Relaxed structures from a DFT study of C at the coincidence interface of Mo(110) with Ta-terminated WC-type TaN(0001)

They can include metastable forms and reference structures, such as a clean host or a free molecule. Learned potentials proposed many of the starting structures, and made any amorphous part.

A periodic cell (CMo90N42Ta56), relaxed in r2SCAN with the first 43 atoms held:
189
Lattice="0 7.7175 0 -13.6428 0 0 -0.8689 -1.413 24.5561" pbc="T T T"
Mo -1.758 2.197 0.004
N -2.921 0.584 20.647
N -0.978 2.755 20.648
N -3.889 3.339 20.65
N -1.952 5.534 20.647
N -7.773 -1.166 20.66
N -10.701 -0.664 20.681
N -13.643 -0.034 20.654
N -5.828 1.098 20.654
N -8.746 1.564 20.668
N -11.68 2.104 20.679
N -6.8 3.826 20.656
N -9.723 4.302 20.677
N -12.662 4.89 20.669
N -4.857 6.083 20.653
Ta -3.247 -0.994 22.13
Ta -6.16 -0.54 22.134
Ta -9.056 -0.163 22.14
Ta -11.999 0.39 22.127
Ta -1.297 1.133 22.113
Ta -4.219 1.757 22.135
Ta -7.124 2.152 22.134
Ta -10.029 2.562 22.143
Ta -12.984 3.204 22.12
Ta -2.275 3.939 22.121
Ta -5.192 4.478 22.135
Ta -8.088 4.849 22.136
Ta -11.01 5.319 22.138
Ta -13.963 6.031 22.116
Mo -5.319 0.777 24.472
Mo -13.533 0.854 24.507
Mo -8.064 0.914 24.455
Mo -10.793 0.975 24.521
Mo -3.522 3.332 24.538
Mo -14.448 3.413 24.513
Mo -6.231 3.389 24.458
Mo -11.696 3.512 24.545
Mo -8.98 3.528 24.464
Mo -4.416 5.9 24.501
Mo -12.614 6.034 24.532
Mo -7.147 6.01 24.453
Mo -1.721 5.962 24.546
Mo -9.89 6.125 24.488
Mo -8.092 1.009 2.139
Mo -5.376 0.98 2.132
Mo -6.282 3.564 2.128
Mo -7.187 6.148 2.129
Mo -4.472 6.117 2.147
Mo -13.555 0.984 2.211
Mo -10.827 1.014 2.177
Mo -2.652 0.965 2.175
Mo -3.563 3.539 2.163
Mo -0.821 3.546 2.198
Mo -11.74 3.58 2.196
Mo -8.999 3.586 2.151
Mo -12.649 6.142 2.21
Mo -1.734 6.111 2.183
Mo -9.911 6.16 2.164
Mo -12.638 2.279 4.4
Mo -9.901 2.285 4.388
Mo -7.182 2.28 4.37
Mo -4.466 2.268 4.375
Mo -1.739 2.273 4.397
Mo -5.371 4.845 4.372
Mo -2.648 4.84 4.391
Mo -13.556 4.852 4.399
Mo -10.811 4.855 4.393
Mo -8.088 4.854 4.378
Mo -11.721 7.424 4.398
Mo -8.993 7.431 4.382
Mo -6.279 7.422 4.37
Mo -3.556 7.411 4.382
Mo -0.829 7.423 4.401
Mo -13.545 0.993 6.613
Mo -10.801 0.998 6.619
Mo -8.077 0.99 6.623
Mo -5.361 0.979 6.621
Mo -2.644 0.989 6.615
Mo -11.72 3.573 6.61
Mo -8.98 3.569 6.618
Mo -6.27 3.556 6.626
Mo -3.552 3.557 6.615
Mo -0.814 3.565 6.619
Mo -12.633 6.142 6.609
Mo -9.891 6.142 6.624
Mo -7.167 6.128 6.621
Mo -4.459 6.127 6.617
Mo -1.73 6.135 6.617
Mo -11.717 -0.282 8.823
Mo -8.945 -0.304 8.84
Mo -3.54 -0.322 8.84
Mo -0.817 -0.288 8.807
Mo -12.623 2.303 8.81
Mo -9.88 2.307 8.829
Mo -4.454 2.25 8.845
Mo -1.714 2.266 8.818
Mo -2.629 4.831 8.826
Mo -13.548 4.862 8.82
Mo -10.789 4.888 8.819
Mo -6.26 -0.317 8.865
Mo -7.161 2.261 8.871
Mo -8.065 4.847 8.876
Mo -5.361 4.823 8.856
Mo -10.671 0.967 10.933
Mo -2.653 0.924 11.027
Mo -3.555 3.47 11.033
Mo -11.711 3.662 11.005
Mo -12.636 6.21 11.029
Mo -5.34 0.874 11.096
Mo -8.054 0.98 11.114
Mo -13.512 1.066 11.07
Mo -6.251 3.474 11.115
Mo -8.982 3.603 11.098
Mo -0.866 3.6 11.069
Mo -4.45 6.014 11.06
Mo -7.161 6.088 11.121
Mo -1.727 6.131 11.064
Mo -9.897 6.171 11.086
C -11.874 1.999 12.205
Ta -9.073 -0.143 13.446
Ta -10.088 2.565 13.443
Ta -8.108 4.873 13.445
Ta -6.173 -0.505 13.454
Ta -12.016 0.369 13.512
Ta -1.334 1.101 13.485
Ta -4.234 1.778 13.459
Ta -7.141 2.184 13.454
Ta -13.011 3.19 13.527
Ta -2.284 3.929 13.478
Ta -5.205 4.506 13.454
Ta -11.022 5.314 13.452
Ta -13.977 6.007 13.48
Ta -3.264 6.72 13.467
N -10.702 -0.664 14.929
N -2.937 0.587 14.948
N -5.84 1.114 14.936
N -8.765 1.581 14.921
N -3.904 3.347 14.945
N -6.812 3.841 14.932
N -9.734 4.306 14.919
N -12.671 4.884 14.938
N -1.963 5.533 14.949
N -4.871 6.095 14.941
N -7.784 6.567 14.927
N -13.649 -0.048 14.954
N -11.701 2.106 14.971
N -0.995 2.744 14.96
Ta -9.092 -0.064 16.349
Ta -7.147 2.174 16.349
Ta -8.118 4.911 16.349
Ta -6.173 -0.564 16.352
Ta -12.017 0.477 16.374
Ta -1.302 1.083 16.363
Ta -4.227 1.66 16.356
Ta -10.066 2.682 16.356
Ta -12.996 3.253 16.376
Ta -2.279 3.856 16.363
Ta -5.2 4.41 16.353
Ta -11.041 5.434 16.353
Ta -13.968 6.026 16.363
Ta -3.253 6.62 16.358
N -10.71 -0.625 17.803
N -13.641 -0.039 17.805
N -2.923 0.551 17.799
N -5.843 1.086 17.796
N -8.763 1.593 17.797
N -11.686 2.14 17.808
N -0.975 2.734 17.805
N -3.898 3.308 17.798
N -6.816 3.827 17.796
N -9.737 4.341 17.8
N -12.663 4.91 17.805
N -1.948 5.505 17.8
N -4.87 6.059 17.797
N -7.789 6.568 17.795
Ta -3.246 -1.099 19.239
Ta -6.165 -0.571 19.239
Ta -9.086 -0.071 19.244
Ta -12.01 0.482 19.249
Ta -1.296 1.086 19.239
Ta -4.22 1.656 19.239
Ta -7.138 2.167 19.24
Ta -10.061 2.678 19.248
Ta -12.986 3.255 19.247
Ta -2.272 3.856 19.239
Ta -5.193 4.404 19.239
Ta -8.112 4.905 19.241
Ta -11.036 5.435 19.247
Ta -13.963 6.03 19.242

A periodic cell (CMo90N42Ta56), relaxed in r2SCAN with the first 43 atoms held:
189
Lattice="0 7.7175 0 -13.6428 0 0 -0.8689 -1.413 24.5561" pbc="T T T"
Mo -1.758 2.197 0.004
N -2.921 0.584 20.647
N -0.978 2.755 20.648
N -3.889 3.339 20.65
N -1.952 5.534 20.647
N -7.773 -1.166 20.66
N -10.701 -0.664 20.681
N -13.643 -0.034 20.654
N -5.828 1.098 20.654
N -8.746 1.564 20.668
N -11.68 2.104 20.679
N -6.8 3.826 20.656
N -9.723 4.302 20.677
N -12.662 4.89 20.669
N -4.857 6.083 20.653
Ta -3.247 -0.994 22.13
Ta -6.16 -0.54 22.134
Ta -9.056 -0.163 22.14
Ta -11.999 0.39 22.127
Ta -1.297 1.133 22.113
Ta -4.219 1.757 22.135
Ta -7.124 2.152 22.134
Ta -10.029 2.562 22.143
Ta -12.984 3.204 22.12
Ta -2.275 3.939 22.121
Ta -5.192 4.478 22.135
Ta -8.088 4.849 22.136
Ta -11.01 5.319 22.138
Ta -13.963 6.031 22.116
Mo -5.319 0.777 24.472
Mo -13.533 0.854 24.507
Mo -8.064 0.914 24.455
Mo -10.793 0.975 24.521
Mo -3.522 3.332 24.538
Mo -14.448 3.413 24.513
Mo -6.231 3.389 24.458
Mo -11.696 3.512 24.545
Mo -8.98 3.528 24.464
Mo -4.416 5.9 24.501
Mo -12.614 6.034 24.532
Mo -7.147 6.01 24.453
Mo -1.721 5.962 24.546
Mo -9.89 6.125 24.488
Mo -8.095 1.02 2.139
Mo -5.381 0.99 2.133
Mo -6.285 3.573 2.126
Mo -4.475 6.128 2.147
Mo -7.191 6.158 2.131
Mo -13.557 0.997 2.211
Mo -10.829 1.025 2.177
Mo -2.654 0.975 2.174
Mo -11.743 3.592 2.195
Mo -9.002 3.596 2.153
Mo -3.568 3.55 2.162
Mo -0.823 3.557 2.198
Mo -1.738 6.122 2.185
Mo -12.652 6.153 2.211
Mo -9.913 6.171 2.163
Mo -12.641 2.299 4.4
Mo -9.906 2.307 4.389
Mo -7.191 2.3 4.374
Mo -4.474 2.289 4.375
Mo -1.747 2.295 4.396
Mo -13.56 4.872 4.4
Mo -10.814 4.875 4.395
Mo -8.093 4.876 4.375
Mo -5.381 4.865 4.373
Mo -2.656 4.861 4.389
Mo -11.727 7.445 4.396
Mo -9 7.45 4.386
Mo -6.286 7.441 4.372
Mo -3.565 7.432 4.382
Mo -0.834 7.445 4.398
Mo -13.554 1.028 6.606
Mo -10.809 1.031 6.625
Mo -8.085 1.018 6.627
Mo -5.377 1.012 6.621
Mo -2.654 1.021 6.612
Mo -11.719 3.601 6.618
Mo -8.993 3.596 6.629
Mo -6.279 3.585 6.627
Mo -3.564 3.591 6.613
Mo -0.826 3.596 6.611
Mo -12.638 6.175 6.606
Mo -9.897 6.174 6.622
Mo -7.186 6.162 6.63
Mo -4.471 6.158 6.617
Mo -1.74 6.168 6.615
Mo -3.555 -0.28 8.831
Mo -11.712 -0.207 8.805
Mo -0.829 -0.246 8.807
Mo -12.643 2.336 8.823
Mo -9.871 2.319 8.847
Mo -4.466 2.287 8.844
Mo -1.736 2.318 8.808
Mo -13.549 4.915 8.797
Mo -10.804 4.922 8.829
Mo -2.638 4.871 8.822
Mo -8.983 -0.251 8.877
Mo -6.279 -0.28 8.868
Mo -7.18 2.3 8.877
Mo -8.082 4.881 8.879
Mo -5.377 4.862 8.852
Mo -11.621 3.608 10.948
Mo -2.656 1.012 11.043
Mo -13.566 1.092 11.043
Mo -3.572 3.518 11.02
Mo -12.624 6.287 10.967
Mo -5.364 0.916 11.084
Mo -8.088 1.021 11.125
Mo -10.821 1.097 11.071
Mo -6.263 3.509 11.112
Mo -8.989 3.632 11.115
Mo -0.806 3.674 11.075
Mo -7.175 6.118 11.123
Mo -4.466 6.07 11.054
Mo -1.801 6.209 11.056
Mo -9.908 6.253 11.092
C -12.835 4.693 12.207
Ta -9.067 -0.138 13.445
Ta -10.036 2.568 13.446
Ta -11.052 5.285 13.442
Ta -6.167 -0.498 13.456
Ta -11.991 0.331 13.452
Ta -1.302 1.064 13.48
Ta -4.228 1.754 13.463
Ta -7.133 2.198 13.456
Ta -12.99 3.11 13.534
Ta -2.306 3.88 13.482
Ta -5.197 4.509 13.457
Ta -8.101 4.885 13.454
Ta -13.97 5.948 13.511
Ta -3.247 6.699 13.474
N -10.701 -0.679 14.915
N -13.64 -0.077 14.937
N -5.834 1.109 14.941
N -8.749 1.574 14.926
N -11.667 2.073 14.932
N -3.901 3.334 14.948
N -6.805 3.84 14.936
N -9.731 4.308 14.919
N -4.867 6.087 14.944
N -7.777 6.566 14.932
N -2.929 0.569 14.951
N -0.981 2.715 14.963
N -12.669 4.853 14.971
N -1.96 5.507 14.956
Ta -9.086 -0.072 16.349
Ta -10.059 2.673 16.349
Ta -8.114 4.908 16.35
Ta -6.167 -0.57 16.354
Ta -12.008 0.462 16.352
Ta -1.295 1.065 16.363
Ta -4.221 1.65 16.358
Ta -7.14 2.17 16.353
Ta -12.985 3.229 16.379
Ta -2.271 3.84 16.363
Ta -5.195 4.402 16.356
Ta -11.034 5.423 16.355
Ta -13.964 6.009 16.371
Ta -3.248 6.608 16.362
N -10.707 -0.631 17.799
N -13.634 -0.049 17.801
N -2.919 0.542 17.799
N -5.839 1.081 17.798
N -8.759 1.588 17.797
N -11.68 2.127 17.802
N -0.97 2.722 17.805
N -3.893 3.301 17.799
N -6.812 3.823 17.797
N -9.733 4.335 17.798
N -12.657 4.898 17.806
N -1.945 5.493 17.804
N -4.867 6.053 17.799
N -7.785 6.564 17.797
Ta -3.244 -1.104 19.24
Ta -6.164 -0.574 19.24
Ta -9.085 -0.073 19.243
Ta -12.008 0.478 19.244
Ta -1.293 1.08 19.239
Ta -4.218 1.652 19.24
Ta -7.137 2.165 19.24
Ta -10.059 2.674 19.246
Ta -12.983 3.249 19.247
Ta -2.27 3.85 19.24
Ta -5.191 4.401 19.24
Ta -8.111 4.903 19.241
Ta -11.033 5.431 19.247
Ta -13.96 6.025 19.243

A periodic cell (CMo90N42Ta56), relaxed in r2SCAN with the first 43 atoms held:
189
Lattice="0 7.7175 0 -13.6428 0 0 -0.8689 -1.413 24.5561" pbc="T T T"
Mo -1.758 2.197 0.004
N -2.921 0.584 20.647
N -0.978 2.755 20.648
N -3.889 3.339 20.65
N -1.952 5.534 20.647
N -7.773 -1.166 20.66
N -10.701 -0.664 20.681
N -13.643 -0.034 20.654
N -5.828 1.098 20.654
N -8.746 1.564 20.668
N -11.68 2.104 20.679
N -6.8 3.826 20.656
N -9.723 4.302 20.677
N -12.662 4.89 20.669
N -4.857 6.083 20.653
Ta -3.247 -0.994 22.13
Ta -6.16 -0.54 22.134
Ta -9.056 -0.163 22.14
Ta -11.999 0.39 22.127
Ta -1.297 1.133 22.113
Ta -4.219 1.757 22.135
Ta -7.124 2.152 22.134
Ta -10.029 2.562 22.143
Ta -12.984 3.204 22.12
Ta -2.275 3.939 22.121
Ta -5.192 4.478 22.135
Ta -8.088 4.849 22.136
Ta -11.01 5.319 22.138
Ta -13.963 6.031 22.116
Mo -5.319 0.777 24.472
Mo -13.533 0.854 24.507
Mo -8.064 0.914 24.455
Mo -10.793 0.975 24.521
Mo -3.522 3.332 24.538
Mo -14.448 3.413 24.513
Mo -6.231 3.389 24.458
Mo -11.696 3.512 24.545
Mo -8.98 3.528 24.464
Mo -4.416 5.9 24.501
Mo -12.614 6.034 24.532
Mo -7.147 6.01 24.453
Mo -1.721 5.962 24.546
Mo -9.89 6.125 24.488
Mo -8.09 1 2.138
Mo -5.374 0.971 2.133
Mo -6.279 3.555 2.125
Mo -7.185 6.138 2.13
Mo -4.468 6.108 2.146
Mo -13.553 0.974 2.211
Mo -10.825 1.004 2.178
Mo -2.648 0.954 2.175
Mo -3.561 3.529 2.163
Mo -0.818 3.535 2.197
Mo -11.739 3.571 2.194
Mo -8.998 3.576 2.152
Mo -12.648 6.131 2.21
Mo -1.733 6.101 2.184
Mo -9.91 6.151 2.163
Mo -4.457 2.249 4.374
Mo -12.634 2.26 4.398
Mo -9.9 2.267 4.386
Mo -7.178 2.26 4.372
Mo -1.733 2.253 4.399
Mo -13.552 4.832 4.401
Mo -10.807 4.835 4.394
Mo -8.083 4.838 4.375
Mo -5.367 4.827 4.37
Mo -2.641 4.821 4.39
Mo -11.719 7.406 4.398
Mo -8.99 7.413 4.381
Mo -6.272 7.404 4.367
Mo -3.551 7.392 4.381
Mo -0.822 7.403 4.401
Mo -13.535 0.964 6.622
Mo -10.804 0.972 6.615
Mo -8.067 0.967 6.614
Mo -5.355 0.952 6.621
Mo -2.634 0.958 6.617
Mo -11.716 3.541 6.614
Mo -8.976 3.536 6.621
Mo -6.253 3.523 6.615
Mo -3.542 3.528 6.615
Mo -0.807 3.534 6.619
Mo -12.625 6.111 6.614
Mo -9.886 6.113 6.617
Mo -7.162 6.103 6.619
Mo -4.446 6.096 6.615
Mo -1.724 6.107 6.617
Mo -3.531 -0.358 8.841
Mo -11.699 -0.308 8.82
Mo -8.961 -0.307 8.83
Mo -0.794 -0.336 8.818
Mo -4.444 2.213 8.846
Mo -1.707 2.229 8.82
Mo -12.625 2.255 8.833
Mo -9.871 2.269 8.83
Mo -13.543 4.827 8.813
Mo -10.796 4.819 8.822
Mo -8.023 4.793 8.832
Mo -2.616 4.791 8.832
Mo -6.244 -0.354 8.86
Mo -7.15 2.23 8.872
Mo -5.342 4.787 8.853
Mo -9.728 6.043 10.921
Mo -2.643 0.88 11.027
Mo -10.802 1.04 11.044
Mo -3.539 3.41 11.035
Mo -11.712 3.61 11.025
Mo -5.332 0.839 11.101
Mo -13.573 0.989 11.067
Mo -8.059 0.954 11.1
Mo -6.239 3.442 11.114
Mo -8.974 3.527 11.097
Mo -0.802 3.527 11.077
Mo -7.122 6.049 11.111
Mo -4.426 5.971 11.073
Mo -1.73 6.053 11.051
Mo -12.58 6.178 11.062
C -10.92 -0.689 12.203
Ta -9.126 -0.147 13.443
Ta -7.151 2.171 13.446
Ta -8.113 4.869 13.446
Ta -6.181 -0.516 13.454
Ta -12.054 0.442 13.542
Ta -1.322 1.148 13.479
Ta -4.242 1.78 13.455
Ta -10.055 2.59 13.454
Ta -13.009 3.232 13.477
Ta -2.299 3.953 13.472
Ta -5.212 4.503 13.451
Ta -11.043 5.353 13.493
Ta -14.005 6.036 13.487
Ta -3.271 6.746 13.464
N -2.941 0.6 14.946
N -5.847 1.115 14.932
N -8.769 1.577 14.923
N -11.703 2.133 14.942
N -0.996 2.772 14.946
N -3.908 3.356 14.942
N -6.82 3.843 14.927
N -9.738 4.321 14.928
N -12.676 4.906 14.944
N -1.971 5.55 14.948
N -4.877 6.1 14.936
N -7.8 6.574 14.922
N -10.735 -0.636 14.972
N -13.672 -0.022 14.963
Ta -6.18 -0.56 16.349
Ta -7.151 2.178 16.348
Ta -8.125 4.919 16.348
Ta -9.099 -0.057 16.355
Ta -12.028 0.499 16.381
Ta -1.311 1.1 16.363
Ta -4.233 1.668 16.353
Ta -10.073 2.691 16.354
Ta -12.999 3.269 16.363
Ta -2.284 3.868 16.359
Ta -5.206 4.416 16.351
Ta -11.049 5.446 16.371
Ta -13.976 6.042 16.364
Ta -3.26 6.63 16.357
N -10.715 -0.614 17.81
N -13.648 -0.028 17.808
N -2.929 0.558 17.798
N -5.847 1.09 17.794
N -8.767 1.599 17.799
N -11.692 2.153 17.808
N -0.978 2.745 17.801
N -3.901 3.314 17.796
N -6.82 3.832 17.793
N -9.741 4.346 17.802
N -12.67 4.918 17.807
N -1.953 5.513 17.8
N -4.874 6.064 17.795
N -7.793 6.573 17.796
Ta -3.249 -1.096 19.238
Ta -6.167 -0.569 19.238
Ta -9.088 -0.067 19.246
Ta -1.299 1.091 19.238
Ta -4.222 1.659 19.238
Ta -7.14 2.17 19.239
Ta -10.063 2.682 19.248
Ta -12.989 3.26 19.245
Ta -2.274 3.86 19.237
Ta -5.195 4.407 19.238
Ta -8.114 4.908 19.241
Ta -13.966 6.035 19.242
Ta -12.014 0.488 19.25
Ta -11.039 5.439 19.251

A periodic cell (CMo90N42Ta56), relaxed in r2SCAN with the first 43 atoms held:
189
Lattice="0 7.7175 0 -13.6428 0 0 -0.8689 -1.413 24.5561" pbc="T T T"
Mo -1.758 2.197 0.004
N -2.921 0.584 20.647
N -0.978 2.755 20.648
N -3.889 3.339 20.65
N -1.952 5.534 20.647
N -7.773 -1.166 20.66
N -10.701 -0.664 20.681
N -13.643 -0.034 20.654
N -5.828 1.098 20.654
N -8.746 1.564 20.668
N -11.68 2.104 20.679
N -6.8 3.826 20.656
N -9.723 4.302 20.677
N -12.662 4.89 20.669
N -4.857 6.083 20.653
Ta -3.247 -0.994 22.13
Ta -6.16 -0.54 22.134
Ta -9.056 -0.163 22.14
Ta -11.999 0.39 22.127
Ta -1.297 1.133 22.113
Ta -4.219 1.757 22.135
Ta -7.124 2.152 22.134
Ta -10.029 2.562 22.143
Ta -12.984 3.204 22.12
Ta -2.275 3.939 22.121
Ta -5.192 4.478 22.135
Ta -8.088 4.849 22.136
Ta -11.01 5.319 22.138
Ta -13.963 6.031 22.116
Mo -5.319 0.777 24.472
Mo -13.533 0.854 24.507
Mo -8.064 0.914 24.455
Mo -10.793 0.975 24.521
Mo -3.522 3.332 24.538
Mo -14.448 3.413 24.513
Mo -6.231 3.389 24.458
Mo -11.696 3.512 24.545
Mo -8.98 3.528 24.464
Mo -4.416 5.9 24.501
Mo -12.614 6.034 24.532
Mo -7.147 6.01 24.453
Mo -1.721 5.962 24.546
Mo -9.89 6.125 24.488
Mo -8.108 1.004 2.14
Mo -5.39 0.975 2.135
Mo -6.297 3.559 2.129
Mo -7.202 6.142 2.133
Mo -4.485 6.111 2.148
Mo -13.57 0.975 2.214
Mo -10.842 1.007 2.179
Mo -2.664 0.957 2.177
Mo -3.577 3.532 2.165
Mo -0.833 3.537 2.2
Mo -11.756 3.572 2.197
Mo -9.014 3.58 2.155
Mo -12.663 6.133 2.213
Mo -1.748 6.103 2.187
Mo -9.927 6.154 2.166
Mo -12.663 2.264 4.405
Mo -9.934 2.273 4.393
Mo -7.215 2.272 4.378
Mo -4.494 2.256 4.378
Mo -1.763 2.257 4.4
Mo -13.579 4.835 4.406
Mo -10.839 4.842 4.4
Mo -8.122 4.847 4.378
Mo -5.402 4.833 4.375
Mo -2.673 4.825 4.393
Mo -11.75 7.411 4.403
Mo -9.027 7.421 4.388
Mo -6.311 7.411 4.373
Mo -3.583 7.399 4.387
Mo -0.849 7.405 4.405
Mo -13.582 0.969 6.625
Mo -10.85 0.98 6.634
Mo -8.134 0.977 6.629
Mo -5.411 0.965 6.623
Mo -2.675 0.963 6.61
Mo -11.757 3.548 6.631
Mo -6.322 3.539 6.619
Mo -3.588 3.531 6.611
Mo -0.853 3.539 6.626
Mo -9.035 3.55 6.634
Mo -12.663 6.114 6.628
Mo -9.944 6.126 6.634
Mo -7.224 6.117 6.629
Mo -4.502 6.109 6.615
Mo -1.765 6.111 6.618
Mo -6.342 -0.322 8.847
Mo -3.578 -0.343 8.831
Mo -0.846 -0.337 8.815
Mo -4.511 2.208 8.817
Mo -1.763 2.229 8.834
Mo -12.675 2.261 8.841
Mo -13.594 4.828 8.828
Mo -5.413 4.789 8.836
Mo -2.68 4.794 8.822
Mo -11.763 -0.301 8.854
Mo -9.038 -0.301 8.874
Mo -9.94 2.273 8.872
Mo -7.23 2.252 8.874
Mo -10.844 4.843 8.861
Mo -8.135 4.838 8.875
Mo -2.679 0.861 11.031
Mo -3.585 3.439 11.032
Mo -12.651 6.134 11.04
Mo -4.628 6.106 10.972
Mo -13.589 0.917 11.081
Mo -5.389 0.914 11.083
Mo -8.121 1.001 11.12
Mo -10.848 1.072 11.08
Mo -0.808 3.444 11.081
Mo -6.306 3.479 11.095
Mo -11.74 3.613 11.052
Mo -9.032 3.61 11.121
Mo -1.813 5.976 11.097
Mo -7.235 6.107 11.112
Mo -9.943 6.215 11.104
C -3.412 5.087 12.266
Ta -6.179 -0.49 13.449
Ta -5.213 4.505 13.435
Ta -9.06 -0.127 13.454
Ta -11.98 0.374 13.468
Ta -1.284 1.107 13.49
Ta -4.23 1.786 13.453
Ta -7.139 2.195 13.454
Ta -10.029 2.581 13.451
Ta -12.959 3.171 13.479
Ta -2.184 3.881 13.511
Ta -8.099 4.892 13.453
Ta -10.999 5.32 13.451
Ta -13.928 6.02 13.471
Ta -3.267 6.805 13.49
N -10.692 -0.658 14.918
N -13.629 -0.044 14.942
N -5.829 1.123 14.938
N -8.744 1.581 14.931
N -11.665 2.098 14.921
N -3.88 3.351 14.949
N -6.793 3.847 14.932
N -9.718 4.315 14.924
N -12.647 4.883 14.921
N -1.941 5.528 14.946
N -4.858 6.103 14.931
N -7.772 6.573 14.933
N -2.908 0.6 14.973
N -0.949 2.739 14.972
Ta -6.159 -0.56 16.35
Ta -5.184 4.414 16.348
Ta -9.078 -0.062 16.352
Ta -11.999 0.482 16.355
Ta -1.28 1.086 16.369
Ta -4.211 1.667 16.357
Ta -7.132 2.178 16.352
Ta -10.051 2.685 16.352
Ta -12.97 3.254 16.361
Ta -2.257 3.857 16.367
Ta -8.103 4.915 16.351
Ta -11.026 5.438 16.351
Ta -13.951 6.028 16.355
Ta -3.235 6.623 16.359
N -10.701 -0.621 17.799
N -13.626 -0.038 17.8
N -2.912 0.554 17.801
N -5.832 1.089 17.796
N -8.753 1.596 17.799
N -11.675 2.141 17.801
N -0.957 2.736 17.803
N -3.887 3.313 17.796
N -6.804 3.831 17.796
N -9.727 4.343 17.799
N -12.652 4.91 17.799
N -1.936 5.507 17.797
N -4.859 6.061 17.794
N -7.778 6.57 17.797
Ta -3.24 -1.098 19.238
Ta -6.16 -0.57 19.239
Ta -9.081 -0.069 19.244
Ta -12.004 0.484 19.244
Ta -1.289 1.087 19.239
Ta -4.214 1.657 19.239
Ta -7.133 2.169 19.24
Ta -10.055 2.679 19.246
Ta -12.979 3.256 19.243
Ta -2.265 3.857 19.238
Ta -5.187 4.406 19.238
Ta -8.107 4.907 19.241
Ta -11.03 5.436 19.245
Ta -13.956 6.031 19.239
